Relaxed structures: Ca2Bi2Se5

The amount of As in Ca2Bi2Se5 was varied, by putting it in place of one Se atom (next to 3 Bi) in cells of 36 and 9 atoms. In each cell the atoms and the lattice relaxed.

Ca2Bi2Se5 (P-3m1), relaxed in LDA (CP2K):
{"group": "P-3m1", "cell": {"a": 4.119, "c": 16.106}, "sites": [["Bi", "2c", 0, 0, 0.3277], ["Ca", "2d", "1/3", "2/3", 0.1043], ["Se", "1a", 0, 0, 0], ["Se", "2d", "1/3", "2/3", 0.424], ["Se", "2d", "1/3", "2/3", 0.7927]]}

As substituting for Se (next to 3 Bi) in Ca2Bi2Se5 (P-3m1), 5% As, spin-polarized, relaxed in r2SCAN+D3(BJ) (our DFT code):
{"group": "P3m1", "cell": {"a": 8.305, "c": 16.509}, "sites": [["As", "1a", 0, 0, 0.4231], ["Bi", "1b", "1/3", "2/3", 0.3208], ["Bi", "1b", "1/3", "2/3", 0.6733], ["Bi", "3d", 0.3281, 0.164, 0.3293], ["Bi", "3d", 0.3335, 0.1667, 0.6752], ["Ca", "1a", 0, 0, 0.1036], ["Ca", "1c", "2/3", "1/3", 0.897], ["Ca", "3d", 0.1668, 0.3336, 0.897], ["Ca", "3d", 0.5007, 0.0014, 0.1038], ["Se", "1a", 0, 0, 0.7934], ["Se", "1b", "1/3", "2/3", 0.9992], ["Se", "1c", "2/3", "1/3", 0.2017], ["Se", "1c", "2/3", "1/3", 0.5825], ["Se", "3d", 0.0005, 0.5002, 0.7931], ["Se", "3d", 0.0022, 0.5011, 0.4179], ["Se", "3d", 0.1659, 0.3318, 0.5812], ["Se", "3d", 0.1668, 0.3337, 0.2056], ["Se", "3d", 0.3326, 0.1663, 0.9987]]}

As substituting for Se (next to 3 Bi) in Ca2Bi2Se5 (P-3m1), 5% As, spin-polarized, relaxed in rVV10 (our DFT code):
{"group": "P3m1", "cell": {"a": 8.446, "c": 16.56}, "sites": [["As", "1a", 0, 0, 0.4275], ["Bi", "1b", "1/3", "2/3", 0.3236], ["Bi", "1b", "1/3", "2/3", 0.671], ["Bi", "3d", 0.3281, 0.1641, 0.3315], ["Bi", "3d", 0.3336, 0.1668, 0.6729], ["Ca", "1a", 0, 0, 0.1038], ["Ca", "1c", "2/3", "1/3", 0.8967], ["Ca", "3d", 0.1668, 0.3335, 0.8968], ["Ca", "3d", 0.5006, 0.0012, 0.1042], ["Se", "1a", 0, 0, 0.7933], ["Se", "1b", "1/3", "2/3", 0.9991], ["Se", "1c", "2/3", "1/3", 0.2014], ["Se", "1c", "2/3", "1/3", 0.5781], ["Se", "3d", 0.0006, 0.5003, 0.7931], ["Se", "3d", 0.0021, 0.5011, 0.4222], ["Se", "3d", 0.1657, 0.3314, 0.5769], ["Se", "3d", 0.1667, 0.3334, 0.2056], ["Se", "3d", 0.3326, 0.1663, 0.9987]]}

As substituting for Se (next to 3 Bi) in Ca2Bi2Se5 (P-3m1), 5% As, spin-polarized, relaxed in LDA (CP2K):
{"group": "P3m1", "cell": {"a": 8.22, "c": 16.067}, "sites": [["As", "1a", 0, 0, 0.4313], ["Bi", "1b", "1/3", "2/3", 0.3259], ["Bi", "1b", "1/3", "2/3", 0.6686], ["Bi", "3d", 0.3269, 0.1635, 0.3333], ["Bi", "3d", 0.3334, 0.1667, 0.671], ["Ca", "1a", 0, 0, 0.1046], ["Ca", "1c", "2/3", "1/3", 0.8955], ["Ca", "3d", 0.1668, 0.3337, 0.8958], ["Ca", "3d", 0.5008, 0.0016, 0.1053], ["Se", "1a", 0, 0, 0.7912], ["Se", "1b", "1/3", "2/3", 0.9995], ["Se", "1c", "2/3", "1/3", 0.2042], ["Se", "1c", "2/3", "1/3", 0.5744], ["Se", "3d", 0.0008, 0.5004, 0.791], ["Se", "3d", 0.002, 0.501, 0.4257], ["Se", "3d", 0.1654, 0.3307, 0.5729], ["Se", "3d", 0.1665, 0.333, 0.2079], ["Se", "3d", 0.3328, 0.1664, 0.9988]]}

As substituting for Se (next to 3 Bi) in Ca2Bi2Se5 (P-3m1), 20% As, relaxed in r2SCAN+D3(BJ) (our DFT code):
9
Lattice="4.1356 0 0 -2.0678 3.5816 0 0 0 16.5046" pbc="T T T"
Ca 0 2.388 1.723
Se 2.068 1.194 3.374
Bi 0 0 5.519
As 0 2.388 6.958
Se 2.068 1.194 9.544
Bi 0 0 11.107
Se 0 2.388 13.043
Ca 2.068 1.194 14.801
Se 0 0 16.455

As substituting for Se (next to 3 Bi) in Ca2Bi2Se5 (P-3m1), 20% As, relaxed in rVV10 (our DFT code):
9
Lattice="4.2103 0 0 -2.1051 3.6462 0 0 0 16.5937" pbc="T T T"
Ca 0 2.431 1.734
Se 2.105 1.215 3.379
Bi 0 0 5.58
As 0 2.431 7.055
Se 2.105 1.215 9.537
Bi 0 0 11.142
Se 0 2.431 13.12
Ca 2.105 1.215 14.883
Se 0 0 16.539

As substituting for Se (next to 3 Bi) in Ca2Bi2Se5 (P-3m1), 20% As, relaxed in LDA (CP2K):
9
Lattice="4.0914 0 0 -2.0457 3.5433 0 0 0 16.087" pbc="T T T"
Ca 0 2.362 1.7
Se 2.046 1.181 3.329
Bi 0 0 5.455
As 0 2.362 6.903
Se 2.046 1.181 9.163
Bi 0 0 10.755
Se 0 2.362 12.683
Ca 2.046 1.181 14.406
Se 0 0 16.042
